Relaxed crystal structures

SrPdHg2 (Cmcm), relaxed in r2SCAN:
{"group": "Cmcm", "cell": {"a": 4.466, "b": 10.738, "c": 8.002}, "sites": [["Sr", "4c", 0, 0.0695, 0.25], ["Pd", "4c", 0, 0.7821, 0.25], ["Hg", "8f", 0, 0.3592, 0.0535]]}

SrPdIn2 (Cmcm), relaxed in r2SCAN:
{"group": "Cmcm", "cell": {"a": 4.532, "b": 10.999, "c": 7.931}, "sites": [["Sr", "4c", 0, 0.0592, 0.25], ["Pd", "4c", 0, 0.7801, 0.25], ["In", "8f", 0, 0.3462, 0.0548]]}

SrCd3 (Cmcm), relaxed in r2SCAN:
{"group": "Cmcm", "cell": {"a": 4.948, "b": 11.228, "c": 7.681}, "sites": [["Sr", "4c", 0, 0.0817, 0.25], ["Cd", "4c", 0, 0.7867, 0.25], ["Cd", "8f", 0, 0.3726, 0.0591]]}

SrNiCd2 (Cmcm), relaxed in r2SCAN:
{"group": "Cmcm", "cell": {"a": 4.299, "b": 10.762, "c": 7.907}, "sites": [["Sr", "4c", 0, 0.0527, 0.25], ["Ni", "4c", 0, 0.7722, 0.25], ["Cd", "8f", 0, 0.337, 0.0598]]}

SrPdCd2 (Cmcm), relaxed in PBEsol:
{"group": "Cmcm", "cell": {"a": 4.411, "b": 10.496, "c": 8.023}, "sites": [["Sr", "4c", 0, 0.0631, 0.25], ["Pd", "4c", 0, 0.7776, 0.25], ["Cd", "8f", 0, 0.3516, 0.0561]]}

SrRhSn2 (Cmcm), relaxed in r2SCAN:
{"group": "Cmcm", "cell": {"a": 4.373, "b": 11.71, "c": 7.648}, "sites": [["Sr", "4c", 0, 0.058, 0.25], ["Rh", "4c", 0, 0.7851, 0.25], ["Sn", "8f", 0, 0.3421, 0.0508]]}

SrPdZn2 (Cmcm), relaxed in r2SCAN:
{"group": "Cmcm", "cell": {"a": 4.192, "b": 10.999, "c": 7.501}, "sites": [["Sr", "4c", 0, 0.0522, 0.25], ["Pd", "4c", 0, 0.7756, 0.25], ["Zn", "8f", 0, 0.3254, 0.062]]}

SrCa2Pd (Cmcm), relaxed in PBEsol:
{"group": "Cmcm", "cell": {"a": 4.168, "b": 12.902, "c": 9.586}, "sites": [["Sr", "4c", 0, 0.0734, 0.25], ["Pd", "4c", 0, 0.7512, 0.25], ["Ca", "8f", 0, 0.3479, 0.0672]]}

SrCa2Pt (Cmcm), relaxed in r2SCAN:
{"group": "Cmcm", "cell": {"a": 4.213, "b": 13.32, "c": 9.408}, "sites": [["Sr", "4c", 0, 0.0742, 0.25], ["Pt", "4c", 0, 0.7463, 0.25], ["Ca", "8f", 0, 0.3429, 0.0681]]}

SrCa2Cd (Cmcm), relaxed in PBEsol:
{"group": "Cmcm", "cell": {"a": 4.902, "b": 12.42, "c": 9.783}, "sites": [["Sr", "4c", 0, 0.0593, 0.25], ["Cd", "4c", 0, 0.7657, 0.25], ["Ca", "8f", 0, 0.3503, 0.0567]]}

SrCa2Hg (Cmcm), relaxed in r2SCAN:
{"group": "Cmcm", "cell": {"a": 4.473, "b": 13.265, "c": 10.272}, "sites": [["Sr", "4c", 0, 0.0669, 0.25], ["Hg", "4c", 0, 0.7584, 0.25], ["Ca", "8f", 0, 0.3511, 0.0614]]}

Sr3Hg (Cmcm), relaxed in r2SCAN:
{"group": "Cmcm", "cell": {"a": 4.404, "b": 14.68, "c": 11.036}, "sites": [["Sr", "4c", 0, 0.0767, 0.25], ["Hg", "4c", 0, 0.7452, 0.25], ["Sr", "8f", 0, 0.3545, 0.0672]]}
